Relaxed structures from a DFT study of InP (F-43m); in uniaxial strain normal to (111)

They can include metastable forms, forms that only their symmetry keeps from distorting, and reference structures, such as a clean host or a free molecule. Many lattices were held, and may come from another functional.

The crystal (InP), relaxed in r2SCAN with its uniaxial tensile strain held at 1.2% and no other strain:
{"group": "R3m", "cell": {"a": 4.176, "c": 10.353}, "sites": [["In", "3a", 0, 0, 0.0006], ["P", "3a", 0, 0, 0.2494]]}

The crystal (InP), relaxed in r2SCAN with its uniaxial tensile strain held at 3% and no other strain:
{"group": "R3m", "cell": {"a": 4.176, "c": 10.537}, "sites": [["In", "3a", 0, 0, 0.0014], ["P", "3a", 0, 0, 0.2486]]}

The crystal (InP), relaxed in r2SCAN with its uniaxial tensile strain held at 6% and no other strain:
{"group": "R3m", "cell": {"a": 4.176, "c": 10.844}, "sites": [["In", "3a", 0, 0, 0.0023], ["P", "3a", 0, 0, 0.2477]]}

The crystal (InP), relaxed in r2SCAN with its uniaxial tensile strain held at 9% and no other strain:
{"group": "R3m", "cell": {"a": 4.176, "c": 11.151}, "sites": [["In", "3a", 0, 0, 0.0027], ["P", "3a", 0, 0, 0.2473]]}

The crystal (InP), relaxed in r2SCAN with its uniaxial tensile strain held at 12% and no other strain:
{"group": "R3m", "cell": {"a": 4.176, "c": 11.458}, "sites": [["In", "3a", 0, 0, 0.0023], ["P", "3a", 0, 0, 0.2477]]}

The crystal (InP), relaxed in r2SCAN with its uniaxial tensile strain held at 18% and no other strain:
{"group": "R3m", "cell": {"a": 4.176, "c": 12.072}, "sites": [["In", "3a", 0, 0, 0.9987], ["P", "3a", 0, 0, 0.2513]]}

The crystal (InP), relaxed in r2SCAN with its uniaxial tensile strain held at 15% and no other strain:
{"group": "R3m", "cell": {"a": 4.176, "c": 11.765}, "sites": [["In", "3a", 0, 0, 0.0009], ["P", "3a", 0, 0, 0.2491]]}

The crystal (InP), relaxed in PBEsol with its uniaxial tensile strain held at 1.2% and no other strain:
{"group": "R3m", "cell": {"a": 4.157, "c": 10.305}, "sites": [["In", "3a", 0, 0, 0.9994], ["P", "3a", 0, 0, 0.7506]]}

The crystal (InP), relaxed in PBEsol with its uniaxial tensile strain held at 3% and no other strain:
{"group": "R3m", "cell": {"a": 4.157, "c": 10.488}, "sites": [["In", "3a", 0, 0, 0.9985], ["P", "3a", 0, 0, 0.7515]]}

The crystal (InP), relaxed in PBEsol with its uniaxial tensile strain held at 6% and no other strain:
{"group": "R3m", "cell": {"a": 4.157, "c": 10.793}, "sites": [["In", "3a", 0, 0, 0.9975], ["P", "3a", 0, 0, 0.7525]]}

The crystal (InP), relaxed in PBEsol with its uniaxial tensile strain held at 9% and no other strain:
{"group": "R3m", "cell": {"a": 4.157, "c": 11.099}, "sites": [["In", "3a", 0, 0, 0.997], ["P", "3a", 0, 0, 0.753]]}

The crystal (InP), relaxed in PBEsol with its uniaxial tensile strain held at 12% and no other strain:
{"group": "R3m", "cell": {"a": 4.157, "c": 11.404}, "sites": [["In", "3a", 0, 0, 0.9973], ["P", "3a", 0, 0, 0.7527]]}

The crystal (InP), relaxed in PBEsol with its uniaxial tensile strain held at 15% and no other strain:
{"group": "R3m", "cell": {"a": 4.157, "c": 11.71}, "sites": [["In", "3a", 0, 0, 0.9983], ["P", "3a", 0, 0, 0.7517]]}

The crystal (InP), relaxed in PBEsol with its uniaxial tensile strain held at 18% and no other strain:
{"group": "R3m", "cell": {"a": 4.157, "c": 12.015}, "sites": [["In", "3a", 0, 0, 0.0004], ["P", "3a", 0, 0, 0.7496]]}

The crystal (InP), relaxed in PBEsol with its uniaxial tensile strain held at 21% and no other strain:
{"group": "R3m", "cell": {"a": 4.157, "c": 12.321}, "sites": [["In", "3a", 0, 0, 0.0035], ["P", "3a", 0, 0, 0.7465]]}

The crystal (InP), relaxed in PBEsol with its uniaxial tensile strain held at 16.08% and no other strain:
{"group": "R3m", "cell": {"a": 4.157, "c": 11.82}, "sites": [["In", "3a", 0, 0, 0.999], ["P", "3a", 0, 0, 0.751]]}

The crystal (InP), relaxed in RPBE with its uniaxial tensile strain held at 1.2% and no other strain:
{"group": "R3m", "cell": {"a": 4.254, "c": 10.546}, "sites": [["In", "3a", 0, 0, 0.9994], ["P", "3a", 0, 0, 0.7506]]}

The crystal (InP), relaxed in RPBE with its uniaxial tensile strain held at 3% and no other strain:
{"group": "R3m", "cell": {"a": 4.254, "c": 10.734}, "sites": [["In", "3a", 0, 0, 0.9988], ["P", "3a", 0, 0, 0.7512]]}

The crystal (InP), relaxed in RPBE with its uniaxial tensile strain held at 6% and no other strain:
{"group": "R3m", "cell": {"a": 4.254, "c": 11.046}, "sites": [["In", "3a", 0, 0, 0.998], ["P", "3a", 0, 0, 0.752]]}

The crystal (InP), relaxed in RPBE with its uniaxial tensile strain held at 9% and no other strain:
{"group": "R3m", "cell": {"a": 4.254, "c": 11.359}, "sites": [["In", "3a", 0, 0, 0.9979], ["P", "3a", 0, 0, 0.7521]]}

The crystal (InP), relaxed in RPBE with its uniaxial tensile strain held at 12% and no other strain:
{"group": "R3m", "cell": {"a": 4.254, "c": 11.671}, "sites": [["In", "3a", 0, 0, 0.9986], ["P", "3a", 0, 0, 0.7514]]}

The crystal (InP), relaxed in RPBE with its uniaxial tensile strain held at 18% and no other strain:
{"group": "R3m", "cell": {"a": 4.254, "c": 12.297}, "sites": [["In", "3a", 0, 0, 0.0033], ["P", "3a", 0, 0, 0.7467]]}

The crystal (InP), relaxed in RPBE with its uniaxial tensile strain held at 16.5% and no other strain:
{"group": "R3m", "cell": {"a": 4.254, "c": 12.14}, "sites": [["In", "3a", 0, 0, 0.0018], ["P", "3a", 0, 0, 0.7482]]}

The crystal (InP), relaxed in RPBE with its uniaxial tensile strain held at 15% and no other strain:
{"group": "R3m", "cell": {"a": 4.254, "c": 11.984}, "sites": [["In", "3a", 0, 0, 0.0005], ["P", "3a", 0, 0, 0.7495]]}

The crystal (InP), relaxed in RPBE with its uniaxial tensile strain held at 14.16% and no other strain:
{"group": "R3m", "cell": {"a": 4.254, "c": 11.897}, "sites": [["In", "3a", 0, 0, 0.9999], ["P", "3a", 0, 0, 0.7501]]}
